Relaxed structures: amorphous SiO2/HfO2 with an oxide layer of 75% Ba and 25% Nd

Each slab has the added oxide between SiO2 below and HfO2 above. Learned potentials melted, quenched and relaxed it. DFT then relaxed only its middle, for up to 12 steps.

A slab (Ba6Hf24Nd2O105Si24), relaxed in r2SCAN:
161
Lattice="10.5 0 0 0 10.5 0 0 0 30" pbc="T T F"
O 6.974 1.133 5.387
O 1.548 0.157 5.612
O 4.211 0.313 5.568
O 9.504 0.503 5.577
O 8.792 3.213 5.577
Si 8.408 1.641 5.976
O 10.424 8.464 6.105
Si 5.689 0.572 6.238
O 9.564 5.928 6.225
Si 2.854 0.858 6.284
Si 0.152 10.073 6.271
O 3.076 2.492 6.359
Si 8.686 4.574 6.522
O 7.142 5.053 6.504
O 6.045 9.573 6.732
Si 9.586 7.378 7.002
O 4.683 4.481 7.121
O 8.088 7.968 7.102
O 5.433 1.809 7.275
Si 4.251 2.934 7.42
O 8.391 1.663 7.611
Si 5.97 5.375 7.568
O 5.741 6.997 7.647
Si 6.633 8.383 7.645
O 2.651 0.529 7.894
O 0.504 2.255 7.949
O 0.215 10.229 7.906
O 9.149 4.119 8.016
Si 9.465 2.589 8.413
Si 1.196 0.878 8.528
O 10.138 7.206 8.536
O 3.826 2.789 8.96
O 6.43 4.784 9.004
O 6.766 9.087 9.087
Nd 4.131 8.778 9.671
O 4.749 0.39 9.868
O 9.179 2.172 9.936
Si 9.84 7.012 10.089
O 1.035 1.204 10.152
Si 4.628 1.921 10.203
O 6.102 2.605 10.345
O 8.271 7.307 10.381
Si 6.397 4.195 10.547
O 10.162 5.47 10.514
O 2.714 6.99 10.497
Si 7.162 8.477 10.569
O 0.291 8.029 10.848
O 2.458 9.514 10.889
Si 10.269 1.783 11.071
O 5.741 8.007 11.095
O 7.871 4.337 11.335
Si 1.85 8.099 11.295
O 5.277 4.855 11.445
O 7.774 9.706 11.414
O 3.775 2.198 11.597
Ba 2.704 4.706 11.712
Si 9.414 4.661 11.722
O 10.348 3.264 11.861
O 9.874 0.623 12.139
Si 8.771 9.973 12.685
O 1.939 7.903 12.923
O 9.499 5.677 13.01
O 9.587 8.571 12.979
Si 3.879 1.765 13.229
O 3.612 0.219 13.521
Ba 5.658 9.166 13.467
O 4.291 6.801 13.675
Si 9.035 7.177 13.73
O 2.458 2.536 13.819
O 7.46 7.16 13.763
O 5.169 2.373 13.932
Ba 6.078 4.992 13.883
Si 2.766 7.008 14.05
O 7.989 10.358 13.989
O 1.953 5.633 14.211
Ba 1.255 10.196 14.357
O 9.757 7.313 15.173
Si 2.275 2.77 15.443
O 2.655 7.904 15.443
O 3.636 3.663 15.812
O 9.672 1.122 15.946
O 0.891 3.475 15.879
Nd 0.65 5.809 16.144
O 5.812 9.048 16.114
O 2.379 1.329 16.185
Ba 8.535 9.407 16.53
O 5.08 6.018 16.635
Ba 5.254 1.299 16.69
Hf 4.269 8.101 16.704
Si 4.086 4.737 16.927
Hf 9.726 2.569 17.118
O 9.377 4.747 17.251
O 2.692 5.466 17.36
O 3.584 9.752 17.478
O 4.97 3.979 18.047
O 0.673 9.408 17.999
Hf 2.117 0.401 18.18
O 7.986 2.222 18.16
O 0.539 1.852 18.449
O 3.598 1.73 18.621
O 7.419 7.168 18.587
O 0.463 6.695 18.676
O 4.072 7.401 18.695
Hf 9.017 5.737 19.025
Hf 5.706 5.902 19.001
Hf 2.395 5.897 19.333
O 7.198 4.744 19.541
O 9.095 9.438 19.69
O 1.833 4.115 19.768
Hf 0.417 8.563 19.789
O 5.795 9.594 19.935
Hf 7.665 2.817 20.05
O 9.534 4.099 19.984
O 4.143 5.08 20.041
O 2.293 9.738 19.954
Hf 3.894 2.993 20.102
Hf 7.466 8.474 20.237
Hf 0.481 2.713 20.307
Hf 4.044 8.739 20.279
O 5.76 2.245 20.568
O 9.194 7.056 20.648
O 5.755 7.108 20.699
O 2.233 7.304 20.705
O 9.222 1.716 20.758
O 2.273 1.855 20.793
O 0.494 8.362 22.347
O 3.991 8.361 22.346
O 7.5 8.361 22.348
O 0.496 3.113 22.354
O 3.988 3.113 22.351
O 7.499 3.111 22.354
O 0.492 0.585 22.548
O 3.99 0.584 22.546
O 7.496 0.584 22.543
O 0.491 5.832 22.547
O 3.994 5.833 22.546
O 7.492 5.832 22.542
Hf 2.241 1.7 22.837
Hf 5.743 1.698 22.83
Hf 9.244 1.702 22.835
Hf 2.242 6.947 22.828
Hf 5.744 6.948 22.831
Hf 9.243 6.949 22.829
Hf 0.492 4.362 23.94
Hf 3.991 4.362 23.938
Hf 7.492 4.364 23.937
Hf 0.492 9.609 23.934
Hf 3.991 9.609 23.933
Hf 7.495 9.613 23.933
O 2.244 3.066 24.314
O 5.739 3.067 24.302
O 9.247 3.067 24.312
O 2.245 8.312 24.303
O 5.744 8.316 24.301
O 9.246 8.316 24.304
O 2.241 0.255 24.363
O 5.743 0.257 24.355
O 9.242 0.259 24.362
O 2.241 5.509 24.361
O 5.744 5.509 24.364
O 9.239 5.511 24.36

A slab (Ba6Hf24Nd2O105Si24), relaxed in r2SCAN:
161
Lattice="10.5 0 0 0 10.5 0 0 0 30" pbc="T T F"
O 3.003 5.303 5.352
O 2.218 7.992 5.386
O 0.328 6.162 5.585
O 0.389 10.054 5.622
O 3.007 0.001 5.915
O 3.948 2.685 5.906
Si 1.937 6.441 5.89
O 8.006 0.011 6.043
O 5.602 4.932 6.132
O 9.13 8.247 6.111
Si 1.809 9.397 6.147
Si 4.059 4.326 6.198
O 8.254 5.712 6.35
Si 9.46 9.825 6.406
Si 9.542 6.713 6.463
Si 3.913 1.186 6.624
O 5.473 0.71 6.78
Si 6.841 5.403 7.13
Si 6.946 0.243 7.287
O 2.064 6.485 7.515
O 3.537 4.511 7.679
O 1.465 8.93 7.71
O 9.767 10.467 7.896
O 6.519 6.773 7.953
O 10.076 6.903 7.99
O 3.166 1.264 8.07
O 7.665 1.368 8.238
O 7.048 4.171 8.185
O 6.835 9.361 8.156
Si 1.074 7.456 8.351
Si 9.141 1.09 8.912
Si 6.793 7.977 9.012
O 10.055 2.446 9.148
O 2.239 3.011 9.176
Si 3.557 4 9.24
O 4.019 9.748 9.268
Si 3.11 0.572 9.525
O 5.088 3.607 9.646
O 0.389 4.772 9.6
O 8.234 8.14 9.693
Si 0.778 3.229 9.816
Si 6.651 4.119 9.802
O 1.282 7.194 9.896
O 5.512 7.848 10.047
O 1.641 0.068 10.097
O 8.686 0.669 10.435
O 7.616 3.063 10.56
O 3.135 4.826 10.605
Si 0.517 5.973 10.647
Si 4.341 8.838 10.555
O 6.822 5.488 10.721
O 3.826 1.33 10.797
O 9.556 6.422 11.02
Si 9.026 7.941 11.07
O 2.851 8.48 11.188
O 10.355 8.882 11.241
Si 1.431 9.445 11.307
Si 7.825 1.691 11.404
O 1.148 3.089 11.414
O 6.327 1.292 11.825
O 4.985 9.675 11.793
Si 2.261 4.32 11.913
Si 4.81 0.806 12.035
O 1.237 5.603 12.05
Si 7.215 6.148 12.231
O 7.85 7.729 12.175
O 8.71 1.726 12.753
O 1.573 10.045 12.768
O 8.222 5.231 13.11
O 2.825 3.72 13.236
O 5.962 6.247 13.255
O 4.147 1.074 13.452
Nd 1.769 1.678 13.563
Ba 3.662 8.496 13.934
Si 8.768 2.242 14.315
O 10.242 2.986 14.427
O 2.594 6.317 14.442
O 7.429 3.082 14.641
Hf 6.867 5.015 14.727
Ba 0.214 5.508 14.749
O 5.098 4.413 15.354
O 8.981 1.113 15.467
O 1.54 1.197 15.722
Hf 3.585 5.635 15.949
O 8.005 6.009 16.034
O 3.598 9.954 16.092
Ba 4.873 1.92 16.195
O 4.78 7.22 16.195
Ba 8.487 9.066 16.153
Hf 10.484 2.372 16.599
O 1.443 3.716 16.744
O 0.52 9.081 16.841
O 9.155 3.753 17.058
O 2.021 6.319 17.102
O 6.263 9.94 17.271
Hf 1.967 10.479 17.29
Hf 4.673 8.79 17.392
O 3.888 4.54 17.809
Hf 8.647 5.444 17.944
O 9.153 7.473 18.063
O 0.285 1.18 18.236
Hf 0.791 7.546 18.151
O 3.36 1.108 18.349
O 2.767 8.834 18.268
Hf 1.903 4.568 18.585
O 0.113 5.505 18.647
O 6.827 4.962 18.703
O 5.052 7.733 19.134
Hf 4.819 5.753 19.176
Ba 6.887 0.632 19.596
O 2.884 5.978 19.781
O 1.774 3.029 19.923
O 5.356 2.713 20.024
O 8.686 2.731 20.019
O 0.885 8.154 19.978
Hf 10.454 1.6 20.291
Hf 3.562 1.722 20.253
Hf 7.138 3.971 20.521
Nd 3.076 8.491 20.536
Ba 8.924 8.031 20.641
O 4.721 0.097 20.774
O 9.099 0.203 20.785
O 1.757 0.46 20.836
O 8.48 5.41 20.832
O 5.427 5.276 20.928
O 3.463 1.68 22.497
O 6.96 1.681 22.494
O 10.461 1.683 22.495
O 3.463 6.928 22.481
O 6.966 6.932 22.48
O 10.47 6.929 22.478
O 3.466 4.399 22.68
O 6.964 4.402 22.673
O 10.465 4.401 22.678
O 3.464 9.653 22.685
O 6.963 9.655 22.689
O 10.466 9.655 22.683
Hf 1.715 0.269 22.977
Hf 5.214 0.27 22.981
Hf 8.715 0.27 22.978
Hf 1.716 5.516 22.961
Hf 5.215 5.518 22.96
Hf 8.715 5.519 22.959
Hf 3.465 2.934 24.079
Hf 6.964 2.937 24.074
Hf 10.463 2.935 24.077
Hf 3.464 8.177 24.069
Hf 6.965 8.179 24.07
Hf 10.466 8.178 24.066
O 1.714 6.88 24.437
O 5.218 6.885 24.432
O 8.717 6.886 24.432
O 1.71 1.635 24.451
O 5.216 1.639 24.454
O 8.712 1.641 24.45
O 1.715 4.078 24.494
O 5.216 4.083 24.495
O 8.712 4.084 24.493
O 1.714 9.322 24.498
O 5.211 9.326 24.504
O 8.718 9.327 24.499

A slab (Ba6Hf24Nd2O105Si24), relaxed in r2SCAN:
161
Lattice="10.5 0 0 0 10.5 0 0 0 30" pbc="T T F"
O 2.867 2.865 5.519
O 5.545 3.432 5.486
O 0.218 3.483 5.481
O 0.972 0.906 5.617
O 7.656 1.917 5.555
O 0.403 8.743 5.675
O 8.999 10.304 5.674
O 10.279 6.094 5.792
O 8.203 4.44 5.89
Si 1.363 2.436 6.008
Si 7.058 3.302 6.103
Si 9.795 4.607 6.242
O 2.228 7.192 6.204
Si 0.024 10.211 6.196
Si 7.805 0.562 6.419
Si 4.264 2.882 6.365
Si 0.621 7.326 6.415
O 6.435 10.212 6.415
O 4.045 9.175 6.665
O 4.459 1.349 6.894
Si 3.308 7.849 7.213
Si 5.028 10.358 7.197
O 4.31 6.599 7.503
O 1.403 2.57 7.629
O 4.238 3.925 7.623
O 6.815 3.069 7.673
O 0.079 10.281 7.833
O 10.083 4.404 7.853
O 8.265 0.832 7.964
O 2.075 5.135 8.034
O 0.199 7.421 7.999
Si 3.682 5.298 8.256
Si 1.043 3.939 8.429
O 2.537 8.238 8.602
O 5.268 10.115 8.777
Si 9.358 0.05 8.886
O 8.583 9.132 9.181
Si 6.66 3.012 9.343
Si 1.141 7.802 9.275
O 5.061 2.599 9.766
O 6.955 4.574 9.78
O 4.03 5.607 9.833
O 1.073 3.615 9.968
O 7.5 2.014 10.24
O 9.897 0.592 10.33
O 1.74 6.713 10.347
O 0.637 8.909 10.305
Si 5.126 9.505 10.26
O 8.125 6.869 10.429
Si 8.038 8.458 10.54
O 4.098 8.263 10.573
Si 3.34 6.795 10.707
O 6.537 8.995 10.843
Si 7.66 5.397 10.997
Si 4.488 1.896 11.115
O 4.616 0.235 11.193
O 2.846 2.069 11.222
Si 1.704 3.211 11.387
Si 10.372 9.875 11.371
O 9.027 4.632 11.481
O 8.943 9.105 11.756
O 2.463 4.49 12.024
O 6.657 5.585 12.22
O 0.404 2.908 12.315
O 3.404 6.601 12.32
O 5.226 2.454 12.439
Ba 7.869 1.476 12.588
O 0.657 10.269 12.663
Si 9.889 4.155 12.772
Nd 4.847 4.629 13.045
O 0.388 5.371 13.24
Si 2.019 5.707 13.23
Ba 2.996 9.321 13.223
O 8.973 3.588 13.949
O 1.938 7.101 14.18
O 2.883 4.879 14.369
O 5.335 5.75 15.041
O 4.127 8.463 15.375
Hf 3.563 6.586 15.451
O 6.855 1.193 15.557
Ba 7.223 4.177 15.896
Ba 0.572 4.67 16.149
Ba 6.691 8.24 16.139
Ba 0.662 0.607 16.444
O 1.942 2.654 16.637
Si 7.839 0.991 16.795
O 8.516 6.075 16.824
O 8.605 10.024 16.847
O 8.899 2.277 16.887
O 2.833 5.904 17.125
Nd 3.396 2.524 18.317
O 7.339 1.03 18.406
O 2.085 0.469 18.551
O 7.467 4.271 18.618
O 7.478 7.949 18.612
O 4.731 0.628 18.661
O 10.064 4.362 18.677
O 4.683 4.53 18.69
O 4.818 7.935 18.674
O 9.997 7.901 18.731
Hf 8.649 6.144 18.785
O 2.27 7.978 18.798
O 9.945 0.85 18.871
Hf 8.738 2.672 19.036
Hf 3.57 6.294 18.958
Hf 8.748 9.566 19.012
Hf 3.43 9.59 19.225
O 1.873 2.729 20.002
O 1.989 5.88 20.134
Hf 6.011 0.928 20.22
Hf 6.041 4.332 20.207
Hf 0.831 7.846 20.249
Hf 0.906 0.857 20.256
Hf 0.717 4.351 20.34
O 7.206 6.109 20.316
Hf 6.166 7.882 20.257
O 7.268 2.563 20.44
O 7.264 9.723 20.381
O 4.763 2.594 20.677
O 9.946 2.64 20.74
O 9.977 6.14 20.686
O 4.728 6.201 20.721
O 2.027 9.644 20.698
O 10.004 9.564 20.688
O 4.759 9.596 20.767
O 0.635 0.871 22.381
O 5.884 0.87 22.38
O 0.637 4.371 22.383
O 5.887 4.372 22.382
O 0.636 7.87 22.381
O 5.886 7.87 22.382
O 3.357 0.868 22.576
O 8.608 0.868 22.575
O 3.357 4.367 22.577
O 8.608 4.367 22.577
O 3.358 7.866 22.577
O 8.607 7.867 22.577
Hf 4.471 2.617 22.865
Hf 9.723 2.617 22.865
Hf 4.472 6.117 22.866
Hf 9.722 6.118 22.865
Hf 4.471 9.617 22.864
Hf 9.721 9.618 22.864
Hf 1.886 0.866 23.965
Hf 7.135 0.866 23.965
Hf 1.886 4.366 23.968
Hf 7.136 4.366 23.967
Hf 1.886 7.864 23.967
Hf 7.136 7.865 23.965
O 0.589 2.62 24.339
O 5.84 2.62 24.337
O 0.589 6.121 24.341
O 5.839 6.12 24.34
O 0.59 9.62 24.338
O 5.839 9.621 24.338
O 3.032 2.616 24.391
O 8.282 2.616 24.39
O 3.03 6.114 24.39
O 8.28 6.115 24.389
O 3.031 9.616 24.387
O 8.281 9.616 24.388

A slab (Ba6Hf24Nd2O105Si24), relaxed in r2SCAN:
161
Lattice="10.5 0 0 0 10.5 0 0 0 30" pbc="T T F"
O 1.528 5.65 5.476
O 10.086 7.745 5.576
O 4.692 8.739 5.617
O 2.846 0.21 5.725
O 2.357 2.89 5.678
O 7.409 8.107 5.664
O 0.362 1.265 5.751
O 3.949 4.829 6.101
O 2.122 8.178 6.096
O 8.904 10.155 6.145
Si 1.901 1.433 6.239
Si 2.369 4.428 6.231
Si 0.961 7.053 6.158
Si 8.849 8.543 6.297
Si 3.306 9.261 6.323
O 8.444 2.309 6.377
O 6.804 4.389 6.39
Si 5.981 8.136 6.427
Si 9.491 1.085 6.597
Si 5.364 5.053 6.871
O 5.612 6.641 6.911
Si 8.04 3.655 7.2
O 9.398 4.539 7.452
O 1.598 4.3 7.687
O 0.579 6.617 7.675
O 6.166 9.104 7.735
O 1.927 1.31 7.872
O 8.875 8.168 7.871
O 3.611 9.394 7.923
O 9.86 1.13 8.184
Si 0.256 5.11 8.19
O 5.057 4.369 8.302
O 7.438 3.297 8.677
Si 4.966 9.235 8.814
Si 0.757 1.27 8.989
Si 6.08 3.893 9.43
Si 8.95 8.169 9.51
O 1.359 10.332 9.493
O 0.117 4.774 9.742
O 5.002 7.839 9.717
O 5.078 0.032 9.811
O 8.952 6.612 9.912
O 0.72 2.199 10.292
O 5.54 2.649 10.319
O 10.292 8.684 10.26
O 5.993 5.221 10.392
O 7.784 8.937 10.353
Si 4.754 1.291 10.769
O 3.18 1.622 10.843
Si 9.994 5.782 10.839
Si 5.05 6.6 10.822
Si 1.091 9.458 10.787
O 3.456 6.161 11.045
O 2.243 8.481 11.367
Si 1.717 1.704 11.519
O 0.793 6.413 11.507
O 8.585 0.602 11.693
Si 8.062 9.602 11.841
O 1.121 0.162 11.941
Si 2.27 6.907 11.902
O 9.094 5.202 12.022
O 5.176 1.167 12.327
O 5.633 6.858 12.261
O 9.109 8.666 12.717
O 1.443 2.492 12.846
O 6.68 9.65 12.751
Ba 6.003 3.94 13.058
Nd 9.763 1.667 13.244
O 2.4 6.85 13.502
Si 5.943 0.375 13.564
Si 9.02 5.059 13.646
O 8.515 3.495 13.722
Si 9.475 8.901 14.317
O 6.713 1.486 14.409
O 7.831 5.84 14.396
O 10.417 5.133 14.456
Ba 5.897 7.632 14.518
Ba 2.209 9.779 14.545
O 10.168 10.359 14.488
O 4.871 10.203 14.59
O 0.152 7.874 14.915
O 8.116 8.813 15.151
Hf 1.417 6.182 15.329
O 5.418 3.927 15.694
O 2.789 1.302 16.034
O 2.144 4.237 15.958
O 3.383 6.593 15.958
Ba 8.171 3.744 16.253
Nd 5.028 1.398 16.432
O 10.294 2.054 16.651
Hf 3.999 4.844 16.684
Hf 1.723 2.583 17.059
Ba 9.036 7.634 17.096
O 0.724 6.228 17.32
O 3.703 3.117 17.903
O 0.21 9.605 17.882
O 7.689 1.984 17.996
Hf 9.614 0.903 18.132
O 4.577 0.083 18.223
O 8.134 9.934 18.259
O 4.586 5.481 18.486
O 8.017 4.633 18.628
O 1.052 3.869 18.689
O 1.115 1.186 18.927
Hf 0.844 5.933 19.327
O 7.049 7.539 19.503
O 1.861 7.642 19.485
O 9.676 7.142 19.605
Hf 1.041 9.439 19.637
Hf 7.638 2.955 19.681
O 5.673 2.386 19.848
Hf 4.287 3.979 19.792
O 9.467 2.086 19.898
Ba 4.391 7.693 19.852
Hf 4.39 0.794 19.997
Hf 7.853 9.268 19.998
Hf 8.102 5.952 20.106
O 3.01 2.351 20.338
Hf 0.976 2.732 20.287
O 2.599 4.942 20.519
O 9.758 9.855 20.548
O 2.83 10.011 20.531
O 9.832 4.748 20.597
O 6.323 4.756 20.584
O 6.107 10.072 20.569
O 0.972 0.993 22.199
O 4.473 0.992 22.201
O 7.975 0.994 22.201
O 0.975 6.241 22.199
O 4.474 6.242 22.196
O 7.973 6.244 22.198
O 0.977 3.716 22.395
O 4.476 3.715 22.396
O 7.975 3.717 22.394
O 0.98 8.967 22.397
O 4.476 8.965 22.397
O 7.976 8.967 22.395
Hf 2.726 4.83 22.683
Hf 6.226 4.831 22.682
Hf 9.726 4.83 22.681
Hf 2.728 10.081 22.686
Hf 6.226 10.081 22.686
Hf 9.727 10.08 22.684
Hf 0.976 2.244 23.784
Hf 4.476 2.245 23.785
Hf 7.976 2.245 23.784
Hf 0.977 7.494 23.783
Hf 4.476 7.493 23.783
Hf 7.975 7.495 23.783
O 9.726 0.948 24.156
O 2.724 0.952 24.156
O 6.226 0.952 24.156
O 2.726 3.393 24.213
O 6.226 3.393 24.21
O 9.726 3.39 24.206
O 2.728 6.202 24.153
O 6.224 6.201 24.153
O 9.725 6.199 24.153
O 2.726 8.642 24.215
O 6.226 8.642 24.211
O 9.726 8.639 24.207

A slab (Ba6Hf24Nd2O105Si24), relaxed in r2SCAN:
161
Lattice="10.5 0 0 0 10.5 0 0 0 30" pbc="T T F"
O 2.196 9.582 5.341
O 3.457 1.497 5.48
O 4.907 9.695 5.5
O 2.229 6.995 5.626
O 3.56 4.339 5.723
O 10.252 8.343 5.856
Si 3.481 10.419 5.911
Si 1.383 8.343 6.06
O 7.583 8.795 6.111
Si 3.714 2.834 6.41
Si 2.72 5.62 6.39
O 10.402 2.577 6.621
Si 6.082 9.27 6.576
O 9.355 0.16 6.696
O 1.267 4.969 6.711
Si 9.071 9.065 6.767
O 5.261 2.635 6.93
O 6.335 0.138 7.391
Si 0.986 3.529 7.385
O 5.471 8.047 7.44
Si 9.438 1.567 7.477
O 2.467 2.821 7.507
O 7.912 2.169 7.63
O 3.667 6.087 7.636
O 3.37 10.364 7.552
Si 6.341 1.71 7.747
O 1.453 8.596 7.666
Si 4.519 7.212 8.449
O 9.073 8.654 8.356
Si 2.511 9.425 8.57
O 0.241 3.894 8.758
O 10.253 1.353 8.871
O 9.43 6.233 9.097
O 3.45 8.221 9.16
O 6.105 2.208 9.278
O 5.51 6.781 9.637
Si 9.763 4.753 9.722
Si 9.206 7.769 9.663
O 1.725 10.323 9.656
Si 0.138 0.021 9.968
O 8.411 3.856 10.037
O 10.187 8.925 10.34
Si 7.153 2.688 10.435
O 7.951 7.48 10.616
O 7.945 1.301 10.79
Si 6.349 7.262 10.963
O 10.487 5.167 11.163
O 10.294 0.652 11.44
O 6.072 8.748 11.61
O 6.428 3.273 11.7
O 6.149 6.158 12.046
Si 8.774 0.915 12.126
O 3.575 1.056 12.318
O 1.825 6.938 12.33
Si 0.993 5.538 12.458
Ba 8.156 4.824 12.645
O 1.93 4.298 12.704
O 3.585 8.854 12.808
O 8.142 10.039 12.768
Si 6.729 9.254 13.003
Ba 1.384 1.912 13.101
Ba 4.517 4.481 13.087
O 8.963 2.047 13.226
Si 4.048 10.377 13.222
Si 2.515 7.846 13.521
O 10.437 5.827 13.686
O 5.654 10.304 13.657
O 6.949 8.106 14.146
O 1.399 8.884 14.19
O 3.369 0.06 14.748
O 6.644 5.355 14.69
O 3.187 6.942 14.682
O 4.953 3.03 15.128
Si 7.067 6.799 15.173
Si 10.017 5.729 15.284
Si 1.96 9.948 15.344
Ba 7.484 2.56 15.411
O 8.709 6.746 15.43
O 0.869 0.622 15.467
O 9.708 4.172 15.575
O 0.522 6.479 16.265
O 2.478 4.183 16.425
O 6.375 7.287 16.569
Ba 4.956 9.655 16.638
O 2.282 9.066 16.658
Nd 0.681 2.707 16.82
Hf 4.171 3.198 16.839
Ba 9.9 8.954 16.758
Nd 2.672 6.486 16.907
O 9.339 1.176 17.342
O 2.833 1.605 17.336
O 5.811 1.571 17.257
O 4.861 5.063 17.59
Hf 6.091 6.355 18.414
O 0.218 4.565 18.597
O 7.829 5.253 18.743
O 4.493 7.707 18.656
O 0.603 7.528 18.787
O 8.035 7.767 18.757
O 7.751 2.685 19.045
O 0.8 2.023 19.137
O 4.295 2.785 19.068
Hf 6.042 1.55 19.195
Hf 9.592 6.17 19.16
Hf 2.76 1.267 19.281
Hf 9.267 1.26 19.282
O 4.618 0.095 19.515
O 7.433 0.128 19.603
O 2.265 9.921 19.847
O 9.832 9.943 19.955
O 2.44 4.914 20.29
O 5.839 5.205 20.298
Hf 4.17 8.757 20.334
Hf 0.753 3.76 20.4
Hf 0.852 8.627 20.409
Hf 7.943 8.856 20.391
Hf 7.67 4.046 20.495
Hf 4.169 4.088 20.596
O 9.53 5.016 20.787
O 9.533 7.596 20.948
O 6.064 8.086 20.871
O 2.578 2.437 20.981
O 9.488 2.489 20.966
O 6.036 2.644 21
O 2.594 7.675 20.996
O 0.787 3.691 22.608
O 4.286 3.69 22.61
O 7.788 3.692 22.608
O 0.786 8.939 22.59
O 4.283 8.938 22.59
O 7.785 8.939 22.592
O 0.788 1.168 22.799
O 4.291 1.165 22.799
O 7.79 1.168 22.8
O 0.787 6.413 22.791
O 4.288 6.413 22.793
O 7.787 6.413 22.792
Hf 2.54 2.282 23.095
Hf 6.039 2.282 23.095
Hf 9.538 2.284 23.095
Hf 2.538 7.53 23.075
Hf 6.038 7.53 23.075
Hf 9.538 7.529 23.075
Hf 0.787 4.949 24.188
Hf 7.787 4.95 24.189
Hf 4.287 4.95 24.189
Hf 0.789 10.193 24.178
Hf 4.289 10.192 24.178
Hf 7.79 10.193 24.179
O 2.539 8.905 24.543
O 6.036 8.904 24.542
O 9.541 8.902 24.543
O 2.539 0.843 24.614
O 6.041 0.842 24.617
O 9.539 0.842 24.616
O 2.536 3.658 24.563
O 6.037 3.658 24.563
O 9.536 3.658 24.564
O 2.537 6.099 24.608
O 6.037 6.1 24.61
O 9.537 6.099 24.61

A slab (Ba6Hf24Nd2O105Si24), relaxed in r2SCAN:
161
Lattice="10.5 0 0 0 10.5 0 0 0 30" pbc="T T F"
O 2.8 1.732 5.327
O 3.78 4.45 5.42
O 2.109 9.531 5.56
O 5.702 6.305 5.675
O 2.849 6.98 5.752
Si 3.501 2.99 6.11
Si 4.111 5.93 6.071
O 8.087 7.658 6.146
Si 2.239 0.499 6.258
Si 1.842 8.138 6.401
O 8.111 5.045 6.548
Si 7.133 6.383 6.548
O 0.204 7.961 6.458
O 4.866 2.257 6.6
O 0.777 1.049 6.685
O 9.102 10.183 6.663
Si 9.228 8.556 6.915
O 8.94 2.442 6.973
Si 9.775 1.052 7.272
O 2.535 3.349 7.374
O 3.264 0.193 7.539
Si 8.142 3.76 7.573
O 4.159 5.885 7.695
O 6.579 3.515 7.851
O 2.259 8.384 7.97
Si 5.511 2.351 8.074
O 6.653 6.576 8.09
O 4.837 8.443 8.104
Si 3.508 9.333 8.433
Si 5.133 6.892 8.538
O 8.918 8.432 8.506
O 6.283 1.079 8.72
O 9.939 0.973 8.892
Si 2.794 3.078 8.943
O 4.367 2.756 9.143
O 8.663 4.085 9.084
O 1.856 1.885 9.458
O 2.547 4.52 9.717
O 1.079 9.754 9.846
Si 0.702 0.829 9.938
O 4.478 6.574 9.994
Si 8.502 8.173 10.016
O 3.629 9.574 10.027
Si 6.751 0.48 10.206
Si 7.969 4.96 10.3
O 8.013 6.585 10.299
O 1.742 7.036 10.274
O 7.484 9.472 10.303
Si 2.996 5.958 10.463
O 6.517 4.21 10.599
O 7.699 1.661 10.852
O 9.84 8.221 10.902
Si 1.018 8.43 10.855
O 5.447 0.471 11.133
O 0.478 1.208 11.508
Si 4.115 10.097 11.513
Si 7.3 3.074 11.584
O 8.638 4.124 11.606
O 3.121 5.558 12.001
O 3.057 0.658 12.122
O 1.402 8.733 12.332
O 4.574 8.952 12.531
Si 1.668 1.334 12.725
Ba 0.515 5.023 12.661
O 2.115 2.884 12.93
O 6.462 2.857 12.894
Nd 4.244 3.803 12.867
Ba 9.709 9.403 13.431
O 9.489 6.886 13.566
O 1.002 0.716 14.031
O 6.164 7.405 14.082
Si 5.229 8.778 14.06
O 6.213 10.037 14.439
O 4.791 4.769 14.71
Si 9.879 6.711 15.098
Ba 7.31 1.881 15.212
O 4.078 8.628 15.203
O 0.237 5.331 15.282
Hf 6.34 5.829 15.308
O 7.633 4.33 15.451
O 0.183 8.017 15.699
O 8.591 6.729 16.16
Ba 1.213 0.396 16.589
Ba 2.655 7.023 16.67
O 9.557 2.077 16.896
Nd 9.4 4.381 17.046
O 5.564 6.558 16.985
Ba 5.931 9.36 17.012
O 9.109 9.918 17.202
Hf 9.544 7.986 17.648
O 4.657 1.195 17.979
O 7.131 2.357 17.957
O 0.202 6.253 18.006
O 0.872 8.9 18.187
O 4.849 3.9 18.26
Si 5.592 2.453 18.432
Hf 8.888 1.021 18.499
O 7.547 7.753 18.497
O 7.67 4.922 18.699
Hf 6.117 6.199 18.875
O 3.944 9.221 18.892
O 0.488 3.961 18.98
O 7.279 10.42 19.009
O 0.464 0.892 19.221
O 4.008 6.149 19.364
Hf 4.113 0.579 19.923
Hf 0.434 5.968 19.944
O 9.67 7.75 19.873
O 2.819 2.323 20.048
O 5.53 2.348 20.094
O 9.07 2.361 20.125
Hf 0.615 9.31 20.108
Hf 3.965 4.115 20.164
Hf 7.524 8.924 20.224
Hf 0.757 2.624 20.292
Hf 7.694 3.75 20.306
O 1.819 7.499 20.34
O 5.885 7.58 20.379
Hf 3.83 7.965 20.398
O 5.862 4.856 20.727
O 2.12 4.822 20.786
O 9.26 5 20.816
O 2.438 10.134 20.787
O 5.595 10.123 20.847
O 9.255 10.08 20.753
O 0.512 3.614 22.397
O 4.013 3.613 22.394
O 7.513 3.612 22.396
O 0.511 8.864 22.394
O 4.013 8.861 22.395
O 7.512 8.862 22.395
O 0.512 0.89 22.591
O 4.013 0.889 22.59
O 7.513 0.89 22.592
O 0.514 6.141 22.588
O 4.013 6.14 22.592
O 7.514 6.139 22.591
Hf 2.262 5.027 22.879
Hf 5.763 5.027 22.879
Hf 9.263 5.027 22.879
Hf 2.262 10.277 22.876
Hf 5.763 10.277 22.879
Hf 9.262 10.278 22.879
Hf 0.513 2.363 23.98
Hf 4.013 2.363 23.978
Hf 7.513 2.364 23.98
Hf 0.513 7.612 23.977
Hf 4.013 7.613 23.979
Hf 7.514 7.612 23.979
O 2.261 8.908 24.35
O 2.262 1.216 24.402
O 5.763 1.217 24.403
O 9.263 1.218 24.404
O 2.266 3.657 24.352
O 5.759 3.658 24.352
O 9.26 3.659 24.354
O 2.262 6.467 24.404
O 5.764 6.467 24.404
O 9.265 6.466 24.404
O 5.762 8.907 24.352
O 9.261 8.907 24.352
